Relaxed structures: La3BiO3

In La3BiO3, a fraction x of the La atoms was replaced by Lu. Every composition used one cell of 14 atoms with 6 of these sites, and the atoms and the lattice relaxed.

La5LuBi2O6 (Cm), relaxed in PBEsol:
{"group": "Cm", "cell": {"a": 13.682, "b": 4.095, "c": 12.157, "beta": 119.34}, "sites": [["Bi", "2a", 0.1191, 0.5, 0.6766], ["Bi", "2a", 0.3803, 0, 0.3266], ["La", "2a", 0.1197, 0, 0.4453], ["La", "2a", 0.1281, 0, 0.8963], ["La", "2a", 0.1548, 0.5, 0.2087], ["La", "2a", 0.3519, 0, 0.7944], ["La", "2a", 0.3717, 0.5, 0.1001], ["Lu", "2a", 0.3698, 0.5, 0.5632], ["O", "2a", 0.0654, 0, 0.207], ["O", "2a", 0.1529, 0.5, 0.0066], ["O", "2a", 0.1966, 0.5, 0.4184], ["O", "2a", 0.3166, 0, 0.5886], ["O", "2a", 0.3423, 0, 0.9899], ["O", "2a", 0.4309, 0.5, 0.7783]]}

La5LuBi2O6 (Cm), relaxed in HSE06:
{"group": "Cm", "cell": {"a": 13.816, "b": 4.112, "c": 12.288, "beta": 119.27}, "sites": [["Bi", "2a", 0.1194, 0.5, 0.6776], ["Bi", "2a", 0.3808, 0, 0.3247], ["La", "2a", 0.1198, 0, 0.446], ["La", "2a", 0.1275, 0, 0.8967], ["La", "2a", 0.1571, 0.5, 0.2102], ["La", "2a", 0.3497, 0, 0.7933], ["La", "2a", 0.3731, 0.5, 0.1], ["Lu", "2a", 0.3691, 0.5, 0.5636], ["O", "2a", 0.065, 0, 0.2036], ["O", "2a", 0.1531, 0.5, 0.0073], ["O", "2a", 0.1969, 0.5, 0.4185], ["O", "2a", 0.3158, 0, 0.5892], ["O", "2a", 0.3414, 0, 0.9886], ["O", "2a", 0.4313, 0.5, 0.7806]]}

La3Lu3Bi2O6 (Cm), relaxed in PBEsol:
{"group": "Cm", "cell": {"a": 13.339, "b": 3.971, "c": 11.786, "beta": 119.29}, "sites": [["Bi", "2a", 0.125, 0.5, 0.6741], ["Bi", "2a", 0.3781, 0, 0.3138], ["La", "2a", 0.1305, 0, 0.899], ["La", "2a", 0.1389, 0.5, 0.1947], ["La", "2a", 0.3775, 0.5, 0.5561], ["Lu", "2a", 0.1205, 0, 0.4365], ["Lu", "2a", 0.3444, 0, 0.7945], ["Lu", "2a", 0.3719, 0.5, 0.0961], ["O", "2a", 0.056, 0, 0.2117], ["O", "2a", 0.1796, 0.5, 0.4083], ["O", "2a", 0.1806, 0.5, 0.0151], ["O", "2a", 0.3028, 0, 0.5926], ["O", "2a", 0.3633, 0, 0.9969], ["O", "2a", 0.4308, 0.5, 0.8105]]}

La3Lu3Bi2O6 (Cm), relaxed in r2SCAN+D3(BJ)-ATM:
{"group": "Cm", "cell": {"a": 13.426, "b": 3.989, "c": 11.851, "beta": 119.4}, "sites": [["Bi", "2a", 0.1232, 0.5, 0.688], ["Bi", "2a", 0.374, 0, 0.3245], ["La", "2a", 0.122, 0, 0.4454], ["La", "2a", 0.3622, 0, 0.8061], ["La", "2a", 0.3699, 0.5, 0.1014], ["Lu", "2a", 0.1281, 0, 0.903], ["Lu", "2a", 0.1559, 0.5, 0.2058], ["Lu", "2a", 0.379, 0.5, 0.5627], ["O", "2a", 0.0688, 0, 0.1879], ["O", "2a", 0.1353, 0.5, 0.003], ["O", "2a", 0.1969, 0.5, 0.4073], ["O", "2a", 0.3192, 0, 0.9848], ["O", "2a", 0.3208, 0, 0.5918], ["O", "2a", 0.4449, 0.5, 0.7884]]}

La3Lu3Bi2O6 (Cm), relaxed in HSE06:
{"group": "Cm", "cell": {"a": 13.458, "b": 3.991, "c": 11.92, "beta": 119.14}, "sites": [["Bi", "2a", 0.1246, 0.5, 0.6756], ["Bi", "2a", 0.3791, 0, 0.3139], ["La", "2a", 0.1297, 0, 0.8992], ["La", "2a", 0.1417, 0.5, 0.1974], ["La", "2a", 0.3776, 0.5, 0.5559], ["Lu", "2a", 0.1215, 0, 0.4378], ["Lu", "2a", 0.3427, 0, 0.7932], ["Lu", "2a", 0.3719, 0.5, 0.0968], ["O", "2a", 0.0559, 0, 0.2082], ["O", "2a", 0.1798, 0.5, 0.0157], ["O", "2a", 0.1806, 0.5, 0.4086], ["O", "2a", 0.3032, 0, 0.5926], ["O", "2a", 0.3601, 0, 0.9941], ["O", "2a", 0.4316, 0.5, 0.8108]]}

LaLu5Bi2O6 (Cm), relaxed in PBEsol:
{"group": "Cm", "cell": {"a": 12.73, "b": 3.804, "c": 11.501, "beta": 114.74}, "sites": [["Bi", "2a", 0.1054, 0.5, 0.6782], ["Bi", "2a", 0.3927, 0, 0.3186], ["La", "2a", 0.3847, 0.5, 0.0755], ["Lu", "2a", 0.1184, 0, 0.912], ["Lu", "2a", 0.1276, 0, 0.4369], ["Lu", "2a", 0.1727, 0.5, 0.2135], ["Lu", "2a", 0.3381, 0, 0.7864], ["Lu", "2a", 0.3767, 0.5, 0.5379], ["O", "2a", 0.0861, 0, 0.2092], ["O", "2a", 0.1544, 0.5, 0.0164], ["O", "2a", 0.1951, 0.5, 0.4113], ["O", "2a", 0.3064, 0, 0.9585], ["O", "2a", 0.3114, 0, 0.5884], ["O", "2a", 0.4301, 0.5, 0.8573]]}

LaLu5Bi2O6 (Cm), relaxed in HSE06:
{"group": "Cm", "cell": {"a": 12.83, "b": 3.853, "c": 11.595, "beta": 115.23}, "sites": [["Bi", "2a", 0.1058, 0.5, 0.6796], ["Bi", "2a", 0.3927, 0, 0.3182], ["La", "2a", 0.383, 0.5, 0.0751], ["Lu", "2a", 0.1174, 0, 0.9107], ["Lu", "2a", 0.1291, 0, 0.4393], ["Lu", "2a", 0.174, 0.5, 0.2144], ["Lu", "2a", 0.3346, 0, 0.7854], ["Lu", "2a", 0.3785, 0.5, 0.5405], ["O", "2a", 0.0845, 0, 0.2036], ["O", "2a", 0.1542, 0.5, 0.0168], ["O", "2a", 0.1957, 0.5, 0.4113], ["O", "2a", 0.3088, 0, 0.9613], ["O", "2a", 0.3123, 0, 0.5891], ["O", "2a", 0.4294, 0.5, 0.8548]]}

Lu3BiO3 (C2/m), relaxed in r2SCAN+D3(BJ)-ATM:
{"group": "C2/m", "cell": {"a": 12.781, "b": 3.793, "c": 11.467, "beta": 118.28}, "sites": [["Bi", "4i", 0.1177, 0.5, 0.68], ["Lu", "4i", 0.1217, 0, 0.4409], ["Lu", "4i", 0.1291, 0, 0.9035], ["Lu", "4i", 0.1544, 0.5, 0.2043], ["O", "4i", 0.0618, 0, 0.1877], ["O", "4i", 0.1623, 0.5, 0.014], ["O", "4i", 0.189, 0.5, 0.4074]]}
